Relaxed surfaces of GaAlSb2 (I-42d)

Miller indices refer to the conventional cell with roughly a = 6.1 Å, c = 12.3 Å. A slab's termination, or an adsorbate's site, needn't be the most stable one. Unless it was free, the lattice is the bulk crystal's, which may come from another functional.

A (001) slab (12 Al, 12 Ga and 24 Sb atoms), relaxed in r2SCAN+rVV10:
48
Lattice="6.1377 0 0 0 12.2755 0 0 0 32.6526" pbc="T T F"
Sb 4.923 6.962 7.045
Sb 0.862 4.909 7.059
Ga 2.9 5.94 8.575
Al 6.025 3.156 8.863
Al 5.737 8.599 8.941
Ga 4.109 1.139 8.966
Sb 4.584 10.802 9.978
Sb 1.634 1.539 10.105
Sb 1.678 7.662 10.224
Sb 4.393 4.599 10.352
Al 0.086 12.195 11.613
Al 6.126 6.152 11.7
Ga 3.117 9.323 11.707
Ga 2.965 3.026 11.868
Sb 4.652 1.486 13.21
Sb 4.617 7.729 13.237
Sb 1.444 4.596 13.315
Sb 1.554 10.746 13.276
Al 3.11 0.006 14.788
Ga 6.083 3.046 14.824
Al 3.048 6.157 14.757
Ga 0.022 9.205 14.8
Sb 1.537 1.533 16.314
Sb 4.55 4.603 16.326
Sb 1.537 7.674 16.339
Sb 4.636 10.741 16.326
Ga 6.083 6.16 17.828
Ga 0.022 0.002 17.853
Al 3.048 3.05 17.895
Al 3.11 9.2 17.865
Sb 1.444 4.61 19.337
Sb 4.617 1.478 19.415
Sb 4.652 7.721 19.443
Sb 1.554 10.736 19.376
Ga 2.965 6.18 20.784
Ga 3.117 12.159 20.946
Al 6.126 3.055 20.953
Al 0.086 9.287 21.04
Sb 4.393 4.608 22.301
Sb 1.678 1.545 22.428
Sb 1.634 7.668 22.547
Sb 4.584 10.68 22.675
Al 5.737 0.607 23.712
Ga 4.109 8.067 23.687
Al 6.025 6.051 23.79
Ga 2.9 3.267 24.078
Sb 4.923 2.245 25.607
Sb 0.862 4.298 25.594
